Relaxed structures: Zn0.875Mg0.125Se0.125Te0.875/Cd0.8125Mg0.1875S0.1875Se0.8125 on InP(001)

Each layer is strained to the substrate's lattice, and an alloy is one quasirandom cell.

Bulk Zn0.875Mg0.125Se0.125Te0.875, strained in its (001) plane (2 Mg, 2 Se, 14 Te and 14 Zn atoms), relaxed in r2SCAN+rVV10:
32
Lattice="8.3226 0 0 0 8.3226 0 0 0 12.5852" pbc="T T T"
Zn 0.057 0.077 0.749
Zn 8.313 4.073 0.68
Zn 4.18 4.176 0.783
Zn 4.086 8.305 0.842
Se 2.049 8.244 2.23
Te 6.26 0.026 2.33
Te 6.281 4.147 2.32
Te 2.05 4.189 2.265
Mg 2.077 1.927 3.79
Zn 2.041 6.31 3.79
Zn 6.277 2.097 3.932
Zn 6.276 6.239 3.882
Te 4.137 6.204 5.386
Te 4.198 2.141 5.476
Te 0.019 6.268 5.484
Te 8.311 2.069 5.557
Zn 0.004 4.187 7.083
Zn 4.162 4.187 7.088
Mg 4.165 8.317 7.113
Zn 8.299 8.308 7.125
Te 2.074 4.148 8.68
Te 6.254 4.159 8.692
Te 2.006 0.024 8.764
Te 6.3 0.028 8.782
Zn 1.981 2.108 10.342
Zn 2.065 6.221 10.253
Zn 6.26 6.237 10.268
Zn 6.337 2.106 10.364
Se 0.01 2.074 11.837
Te 4.147 2.071 11.836
Te 0.003 6.244 11.829
Te 4.16 6.253 11.81

Bulk Cd0.8125Mg0.1875S0.1875Se0.8125, strained in its (001) plane (13 Cd, 3 Mg, 3 S and 13 Se atoms), relaxed in r2SCAN+rVV10:
32
Lattice="8.3226 0 0 0 8.3226 0 0 0 12.4782" pbc="T T T"
Cd 0.064 0 0.849
Cd 0.065 4.161 0.827
Cd 4.105 4.161 0.804
Mg 4.098 8.322 0.817
S 2.154 0 2.304
Se 6.184 0 2.296
S 2.093 4.161 2.356
Se 6.237 4.161 2.357
Cd 2.119 2.067 3.802
Cd 2.119 6.255 3.802
Cd 6.206 2.055 3.938
Cd 6.206 6.268 3.938
Se 0.041 2.058 5.426
Se 0.041 6.265 5.426
Se 4.117 2.063 5.537
Se 4.117 6.262 5.537
Cd 0.01 4.161 7.003
Mg 4.16 4.163 6.987
Cd 0.05 0 7.07
Mg 4.065 0.001 7.057
S 2.125 0 8.539
Se 6.176 0 8.526
Se 2.142 4.161 8.544
Se 6.192 4.161 8.541
Cd 2.102 2.024 10.078
Cd 2.102 6.299 10.078
Cd 6.227 2.073 10.154
Cd 6.227 6.249 10.154
Se 0.03 2.073 11.699
Se 0.03 6.249 11.699
Se 4.135 2.023 11.752
Se 4.135 6.298 11.752

A superlattice of the two layers (20 Cd, 7 Mg, 5 S, 22 Se, 21 Te and 21 Zn atoms), relaxed in r2SCAN:
96
Lattice="8.3226 0 0 0 8.3226 0 0 0 37.5756" pbc="T T T"
Zn 0.026 4.17 0.715
Zn 4.172 4.178 0.77
Zn 0.083 8.29 0.842
Zn 4.089 8.295 0.846
Te 2.076 4.207 2.295
Te 6.279 4.162 2.309
Se 2.083 8.223 2.284
Te 6.251 8.321 2.353
Mg 2.066 1.934 3.799
Zn 2.064 6.305 3.844
Zn 6.275 2.1 3.913
Zn 6.262 6.222 3.912
Te 4.148 6.211 5.441
Te 4.2 2.146 5.471
Te 0.018 6.259 5.495
Te 8.301 2.073 5.555
Mg 4.17 0.02 7.136
Zn 0.018 4.183 7.097
Zn 4.176 4.178 7.107
Zn 8.3 8.309 7.118
Te 2.082 4.143 8.69
Te 6.267 4.157 8.701
Te 2 0.027 8.77
Te 6.311 0.025 8.789
Zn 2.06 6.221 10.258
Zn 6.266 6.234 10.279
Zn 1.98 2.107 10.356
Zn 6.348 2.105 10.365
Te 4.155 2.074 11.831
Te 0.002 6.232 11.849
Te 4.16 6.255 11.809
Se 0.009 2.086 11.852
Zn 0.042 0.082 13.328
Zn 8.302 4.071 13.315
Zn 4.183 4.177 13.364
Zn 4.084 8.311 13.42
Se 2.045 8.264 14.795
Te 6.251 0.036 14.913
Te 6.252 4.147 14.947
Te 2.069 4.179 14.864
Zn 2.056 6.329 16.343
Mg 2.097 1.917 16.392
Zn 6.257 6.265 16.487
Zn 6.22 2.081 16.555
Te 0.038 6.273 18.009
Te 4.115 6.34 17.978
Te 4.171 2.019 18.142
Te 8.308 2.088 18.102
Cd 4.09 4.232 19.796
Cd 0.055 4.208 19.89
Cd 0.035 8.314 19.91
Mg 4.088 8.288 19.938
S 2.102 4.183 21.399
Se 6.208 4.191 21.398
S 2.128 8.315 21.376
Se 6.174 8.299 21.388
Cd 2.118 2.087 22.85
Cd 2.112 6.249 22.883
Cd 6.197 2.079 22.976
Cd 6.201 6.25 23.038
Se 0.034 2.064 24.47
Se 0.041 6.259 24.509
Se 4.115 2.064 24.59
Se 4.106 6.257 24.62
Mg 4.152 4.152 26.049
Cd 0.059 0.013 26.129
Mg 4.082 0.007 26.114
Cd 0.004 4.149 26.076
S 2.141 0 27.592
Se 6.181 0 27.584
Se 2.144 4.155 27.606
Se 6.178 4.156 27.602
Cd 2.116 2.018 29.139
Cd 2.115 6.298 29.136
Cd 6.215 2.07 29.217
Cd 6.219 6.247 29.213
Se 0.032 2.071 30.741
Se 0.033 6.239 30.746
Se 4.135 2.012 30.831
Se 4.137 6.299 30.829
Cd 0.065 4.151 32.354
Cd 4.112 4.155 32.358
Cd 0.061 8.319 32.36
Mg 4.087 8.317 32.381
Se 6.192 0.008 33.824
S 2.135 8.32 33.84
Se 6.253 4.138 33.906
S 2.085 4.151 33.897
Cd 2.098 6.25 35.335
Cd 2.1 2.06 35.35
Cd 6.245 6.27 35.447
Cd 6.242 2.035 35.503
Se 0.059 2.035 37.035
Se 0.042 6.267 36.994
Se 4.139 6.259 37.019
Se 4.12 2.053 37.064
